Relaxed structures: P-3m1 SrMg2As2(10-11) on Pnma BeAl2O4(100)

2 cells of SrMg2As2(10-11) on 3 of BeAl2O4(100), with [1-210] along [001]; the film is strained by +0.3% and −1.5% in the plane and +0.4% along its normal. The learned potential PET-MAD placed the film on the substrate, for up to three pairs of terminations. DFT then relaxed up to 6 Å on each side of the interface, with the rest of the substrate held and the rest of the film rigid, and the same atoms of each slab alone.

The interface (48 Al, 24 As, 24 Be, 24 Mg, 96 O and 12 Sr atoms), relaxed in r2SCAN+rVV10:
228
Lattice="4.4146 0 0 0 16.3809 0 0 0 51.2" pbc="T T F"
O 3.308 0.085 6.817
O 3.307 2.645 6.818
Al 2.491 4.096 6.833
O 3.308 5.545 6.817
O 3.307 8.106 6.818
Al 2.491 9.556 6.833
O 3.308 11.005 6.817
O 3.307 13.566 6.818
Al 2.491 15.016 6.833
Be 2.554 1.365 7.388
Be 2.554 6.825 7.388
Be 2.554 12.286 7.388
O 1.054 1.364 7.654
O 1.054 6.824 7.654
O 1.054 12.285 7.654
O 1.066 4.095 7.755
O 1.066 9.555 7.755
O 1.066 15.015 7.755
Al 0.044 0.066 8.365
Al 0.044 2.663 8.364
Al 0.044 5.526 8.365
Al 0.044 8.123 8.364
Al 0.044 10.987 8.365
Al 0.044 13.583 8.364
O 3.315 1.364 9.023
O 3.315 6.825 9.023
O 3.315 12.285 9.023
O 3.457 4.095 9.174
O 3.457 9.555 9.174
O 3.457 15.015 9.174
Be 1.917 4.094 9.397
Be 1.917 9.554 9.397
Be 1.917 15.015 9.397
O 1.133 2.83 9.953
O 1.133 5.359 9.953
O 1.133 8.29 9.953
O 1.133 10.819 9.953
O 1.133 13.751 9.953
O 1.133 16.28 9.953
Al 2.197 1.364 10.502
Al 2.197 6.824 10.502
Al 2.197 12.284 10.502
Al 4.389 4.095 10.945
Al 4.389 9.555 10.945
Al 4.389 15.015 10.945
O 3.34 0.083 11.54
O 3.34 2.647 11.54
O 3.34 5.544 11.54
O 3.34 8.107 11.54
O 3.34 11.004 11.54
O 3.34 13.567 11.54
O 1.267 1.365 12.225
Be 4.123 1.365 12.201
O 1.267 6.825 12.225
Be 4.123 6.825 12.201
O 1.267 12.286 12.225
Be 4.123 12.286 12.201
O 1.067 4.095 12.443
O 1.067 9.556 12.443
O 1.067 15.016 12.443
Al 2.207 0 13.072
Al 2.207 2.73 13.072
Al 2.207 5.46 13.072
Al 2.207 8.191 13.072
Al 2.207 10.921 13.072
Al 2.207 13.651 13.072
O 3.348 1.365 13.701
O 3.348 6.825 13.701
O 3.348 12.286 13.701
Be 0.291 4.095 13.943
O 3.148 4.095 13.919
Be 0.291 9.556 13.943
O 3.148 9.556 13.919
Be 0.291 15.016 13.943
O 3.148 15.016 13.919
O 1.075 2.813 14.604
O 1.075 5.377 14.604
O 1.075 8.274 14.604
O 1.075 10.837 14.604
O 1.075 13.734 14.604
O 1.075 16.298 14.604
Al 0.022 1.365 15.205
Al 0.022 6.825 15.205
Al 0.022 12.286 15.205
Al 2.23 4.095 15.628
Al 2.23 9.556 15.628
Al 2.23 15.016 15.628
O 3.282 0.083 16.229
O 3.282 2.647 16.229
O 3.282 5.544 16.229
O 3.282 8.107 16.229
O 3.282 11.004 16.229
O 3.282 13.567 16.229
O 0.941 1.365 16.913
Be 2.499 1.365 16.89
O 0.941 6.825 16.913
Be 2.499 6.825 16.89
O 0.941 12.286 16.913
Be 2.499 12.286 16.89
O 1.141 4.095 17.131
O 1.141 9.556 17.131
O 1.141 15.016 17.131
Al 0 0 17.761
Al 0 2.73 17.761
Al 0 5.46 17.761
Al 0 8.191 17.761
Al 0 10.921 17.761
Al 0 13.651 17.761
O 3.274 1.365 18.39
O 3.274 6.825 18.39
O 3.274 12.286 18.39
Be 1.916 4.095 18.632
O 3.474 4.095 18.608
Be 1.916 9.556 18.632
O 3.474 9.556 18.608
Be 1.916 15.016 18.632
O 3.474 15.016 18.608
O 1.133 2.813 19.293
O 1.133 5.377 19.293
O 1.133 8.274 19.293
O 1.133 10.837 19.293
O 1.133 13.734 19.293
O 1.133 16.298 19.293
Al 2.181 1.339 19.895
Al 2.189 6.833 19.89
Al 2.178 12.311 19.902
Al 4.411 4.069 20.301
Al 4.401 9.573 20.325
Al 4.373 15.015 20.332
O 3.322 0.094 20.9
O 3.345 2.644 20.9
O 3.388 5.557 20.917
O 3.334 10.991 20.93
O 3.321 13.554 20.911
O 3.368 8.11 20.95
Be 4.108 1.345 21.536
O 1.25 1.361 21.604
O 1.313 6.829 21.613
Be 4.17 6.836 21.55
O 1.243 12.287 21.607
Be 4.097 12.3 21.567
O 1.108 4.075 21.788
O 1.044 15.03 21.825
O 1.069 9.537 21.869
Al 2.216 2.724 22.419
Al 2.283 5.417 22.409
Al 2.188 10.925 22.443
Al 2.248 8.205 22.494
Al 2.178 13.694 22.515
Al 2.178 16.352 22.505
O 3.291 1.377 23.054
O 3.382 6.817 23.141
O 3.28 12.277 23.079
O 3.14 15.031 23.239
Be 0.35 4.072 23.281
O 3.22 4.061 23.267
Be 0.243 15.034 23.313
Be 0.287 9.556 23.361
O 3.154 9.577 23.353
O 1.175 5.368 23.858
O 1.047 2.785 23.98
O 1.104 8.226 24.042
O 0.98 10.897 23.982
O 0.959 13.732 23.961
O 0.948 16.353 24.004
Al 0.013 1.394 24.417
Al 0.244 6.719 24.419
Al 0.028 12.345 24.456
Mg 2.277 3.994 25.127
Mg 2.131 9.828 25.147
Sr 1.167 15.047 26.128
As 3.16 12.769 26.444
As 0.153 5.119 26.539
As 3.134 1.358 26.554
Sr 2.529 7.14 27.149
As 0.377 9.225 27.106
Mg 0.78 2.587 27.532
Mg 2.743 10.698 27.872
Mg 3.056 13.492 29.003
Mg 0.481 5.375 29.205
As 0.801 14.782 29.813
Sr 2.977 0.633 29.949
As 2.722 6.605 30.026
As 0.704 2.939 30.233
Sr 0.568 8.906 30.222
As 2.831 11.139 30.441
Mg 2.864 4.22 31.137
Mg 0.656 12.41 31.137
Mg 2.864 7.051 32.534
Mg 0.656 15.241 32.534
As 2.864 0.146 33.297
As 0.656 8.336 33.297
Sr 0.656 2.399 33.533
Sr 2.864 10.589 33.533
As 2.864 4.655 33.774
As 0.657 12.845 33.774
Mg 0.656 5.942 34.538
Mg 2.864 14.132 34.538
Mg 2.864 0.582 35.935
Mg 0.656 8.773 35.935
As 0.656 1.868 36.698
As 2.864 10.058 36.698
Sr 2.864 4.121 36.934
Sr 0.656 12.311 36.934
As 0.657 6.377 37.175
As 2.864 14.568 37.175
Mg 2.864 7.664 37.939
Mg 0.656 15.854 37.939
Mg 0.656 2.304 39.336
Mg 2.864 10.495 39.336
As 2.864 3.591 40.051
As 0.657 11.782 40.051
Sr 0.657 5.846 40.319
Sr 2.864 14.036 40.319
As 2.864 8.115 40.599
As 0.656 16.305 40.599
Mg 2.865 1.228 41.348
Mg 0.657 9.418 41.348
Mg 2.868 4.111 42.652
Mg 0.66 12.301 42.652
As 0.659 5.343 43.485
As 2.867 13.534 43.485
Sr 2.867 7.544 43.735
Sr 0.66 15.735 43.735
As 2.868 1.653 44.002
As 0.661 9.843 44.002
Mg 0.661 2.945 44.417
Mg 2.868 11.135 44.417

The strained slab of P-3m1 SrMg2As2(10-11) alone (24 As, 24 Mg and 12 Sr atoms), relaxed in r2SCAN+rVV10:
60
Lattice="4.4146 0 0 0 16.3809 0 0 0 32" pbc="T T F"
Mg 2.88 3.586 6.818
Mg 0.672 11.776 6.818
As 0.673 4.878 7.236
As 2.88 13.069 7.236
Sr 2.879 7.176 7.502
Sr 0.671 15.366 7.502
As 2.879 1.185 7.753
As 0.672 9.376 7.753
Mg 0.673 2.419 8.584
Mg 2.88 10.609 8.584
Mg 0.674 5.297 9.89
Mg 2.881 13.487 9.89
As 2.88 6.601 10.64
As 0.673 14.791 10.64
Sr 2.88 0.677 10.916
Sr 0.672 8.868 10.916
As 0.673 2.933 11.186
As 2.881 11.123 11.186
Mg 2.882 4.219 11.903
Mg 0.674 12.409 11.903
Mg 2.882 7.05 13.3
Mg 0.674 15.24 13.3
As 2.882 0.145 14.063
As 0.675 8.335 14.063
Sr 0.674 2.398 14.299
Sr 2.882 10.588 14.299
As 2.882 4.654 14.54
As 0.675 12.845 14.54
Mg 0.674 5.941 15.304
Mg 2.882 14.131 15.304
Mg 2.882 0.581 16.701
Mg 0.674 8.772 16.701
As 0.675 1.867 17.463
As 2.882 10.057 17.463
Sr 2.882 4.12 17.7
Sr 0.674 12.31 17.7
As 0.675 6.376 17.941
As 2.882 14.567 17.941
Mg 2.882 7.663 18.704
Mg 0.674 15.853 18.704
Mg 0.674 2.304 20.101
Mg 2.882 10.494 20.101
As 2.882 3.59 20.817
As 0.675 11.781 20.817
Sr 0.675 5.845 21.084
Sr 2.882 14.035 21.084
As 2.882 8.114 21.365
As 0.674 16.304 21.365
Mg 2.883 1.227 22.114
Mg 0.675 9.417 22.114
Mg 2.886 4.11 23.418
Mg 0.679 12.3 23.418
As 0.678 5.343 24.251
As 2.885 13.533 24.251
Sr 2.886 7.543 24.5
Sr 0.678 15.734 24.5
As 2.886 1.652 24.768
As 0.679 9.842 24.768
Mg 0.679 2.944 25.182
Mg 2.886 11.134 25.182
